Relaxed point defects in MoB4 (R-3m)

Each is one defect in a periodic cell, named by the atoms that it adds and removes. Nearby atoms may have rearranged, and its site needn't be the most stable one. Unless it was free, the lattice is the bulk crystal's, which may come from another functional.

One interstitial H atom (B12HMo3), relaxed in r2SCAN with the lattice free:
16
Lattice="-4.4509 -2.5672 -0.0028 0 -5.1344 -0.0056 0 -1.7055 5.5102" pbc="T T T"
Mo -2.972 -5.157 0.06
Mo -4.449 -2.589 0.062
Mo -1.485 -2.582 0.062
H -1.485 -6.007 0.773
B -2.993 -6.878 1.594
B -4.428 -4.311 1.597
B -1.485 -4.278 1.595
B -4.448 -7.719 2.338
B -2.972 -5.152 2.341
B -1.485 -2.59 2.332
B -2.969 -6.858 3.3
B -1.485 -4.299 3.302
B 0 -1.723 3.306
B -2.968 -5.148 4.046
B -0.002 -5.148 4.046
B -1.485 -2.58 4.02
